Relaxed structures: P63/mmc GaS(0001) on P63mc ZnO(10-10)

3 cells of GaS(0001) on 2 of ZnO(10-10), with [01-10] along [1-21-3]; the film is strained by +4.3% and −3.1% in the plane and −0.2% along its normal. The learned potential PET-MAD placed the film on the substrate, for up to three pairs of terminations. DFT then relaxed up to 6 Å on each side of the interface, with the rest of the substrate held and the rest of the film rigid, and the same atoms of each slab alone.

The interface (18 Ga, 32 O, 18 S and 32 Zn atoms), relaxed in r2SCAN+rVV10:
100
Lattice="3.232 5.2019 0 -3.232 5.2019 0 0 0 57.6" pbc="T T F"
O -1.619 3.217 7.295
O 1.613 3.217 7.295
Zn -1.623 5.027 7.619
Zn 1.609 5.027 7.619
Zn -0.003 2.608 8.097
Zn -0.003 7.809 8.097
O -0.007 0.644 8.224
O -0.007 5.846 8.224
O -0.001 3.235 10.053
Zn -0.002 5.194 10.126
O -0.001 8.436 10.053
Zn -0.002 10.396 10.126
Zn -1.617 2.624 10.971
Zn 1.615 2.625 10.971
O -1.617 5.846 11.003
O 1.615 5.846 11.003
O -1.616 3.228 12.857
O 1.616 3.228 12.857
Zn -1.616 5.204 12.857
Zn 1.616 5.204 12.857
O 0 0.627 13.79
Zn 0 2.603 13.79
O 0 5.829 13.79
Zn 0 7.805 13.79
Zn 0 0.002 15.656
O 0 3.228 15.656
Zn 0 5.204 15.656
O 0 8.43 15.656
Zn -1.616 2.603 16.589
Zn 1.616 2.603 16.589
O -1.616 5.829 16.589
O 1.616 5.829 16.589
O -1.616 3.228 18.455
O 1.616 3.228 18.455
Zn -1.616 5.204 18.455
Zn 1.616 5.204 18.455
O 0 0.627 19.388
Zn 0 2.603 19.388
O 0 5.829 19.388
Zn 0 7.805 19.388
Zn 0 0.002 21.254
O 0 3.228 21.254
Zn 0 5.204 21.254
O 0 8.43 21.254
Zn -1.616 2.603 22.187
Zn 1.616 2.603 22.187
O -1.616 5.829 22.187
O 1.616 5.829 22.187
O -1.612 3.24 24.047
O 1.614 3.241 24.046
Zn -1.619 5.219 24.065
Zn 1.617 5.221 24.066
Zn 0.002 2.592 24.936
Zn 0 7.79 24.919
O 0 0.633 24.986
O -0.002 5.829 24.983
O 0.005 3.222 26.848
O 0.003 8.451 26.809
Zn -0.002 0.019 26.923
Zn -0.005 5.194 26.913
Zn -1.595 7.649 27.497
Zn 1.604 7.648 27.487
O -1.611 5.811 27.745
O 1.603 5.811 27.738
S -0.049 1.087 30.308
S -0.05 4.516 30.271
S -0.06 8.008 30.27
Ga -2.152 4.546 31.332
Ga 1.067 6.257 31.323
Ga 1.053 2.809 31.379
Ga 1.073 2.805 33.802
Ga -2.168 4.535 33.776
Ga 1.058 6.271 33.77
S -0.054 1.069 34.844
S -0.054 4.537 34.844
S -0.054 8.005 34.844
S 1.084 2.807 38
S -2.148 4.541 38
S 1.084 6.275 38
Ga -0.033 1.073 39.063
Ga -0.033 4.541 39.063
Ga -0.033 8.009 39.063
Ga -0.031 1.071 41.504
Ga -0.031 4.539 41.504
Ga -0.031 8.007 41.504
S 1.088 2.805 42.566
S -2.144 4.539 42.566
S 1.088 6.273 42.566
S -0.051 1.073 45.723
S -0.051 4.541 45.723
S -0.051 8.009 45.723
Ga 1.069 2.806 46.785
Ga -2.163 4.54 46.785
Ga 1.069 6.274 46.785
Ga 1.062 2.805 49.229
Ga -2.17 4.539 49.229
Ga 1.062 6.273 49.229
S -0.055 1.072 50.298
S -0.055 4.54 50.298
S -0.055 8.008 50.298

The strained slab of P63/mmc GaS(0001) alone (18 Ga and 18 S atoms), relaxed in r2SCAN+rVV10:
36
Lattice="3.232 5.2019 0 -3.232 5.2019 0 0 0 33.6" pbc="T T F"
S -0.06 1.066 6.785
S -0.06 4.533 6.786
S -0.06 8.001 6.786
Ga 1.058 2.799 7.855
Ga -2.175 4.534 7.854
Ga 1.058 6.267 7.855
Ga 1.064 2.8 10.298
Ga -2.168 4.534 10.297
Ga 1.064 6.268 10.298
S -0.055 1.068 11.361
S -0.055 4.536 11.361
S -0.055 8.004 11.361
S 1.083 2.806 14.517
S -2.149 4.54 14.517
S 1.083 6.273 14.517
Ga -0.034 1.072 15.58
Ga -0.034 4.54 15.58
Ga -0.034 8.008 15.58
Ga -0.032 1.069 18.021
Ga -0.032 4.537 18.021
Ga -0.032 8.005 18.021
S 1.087 2.804 19.084
S -2.145 4.538 19.084
S 1.087 6.272 19.084
S -0.052 1.072 22.24
S -0.052 4.54 22.24
S -0.052 8.008 22.24
Ga 1.068 2.805 23.302
Ga -2.164 4.539 23.302
Ga 1.068 6.273 23.302
Ga 1.061 2.804 25.746
Ga -2.171 4.538 25.746
Ga 1.061 6.272 25.746
S -0.056 1.071 26.815
S -0.056 4.539 26.815
S -0.056 8.007 26.815
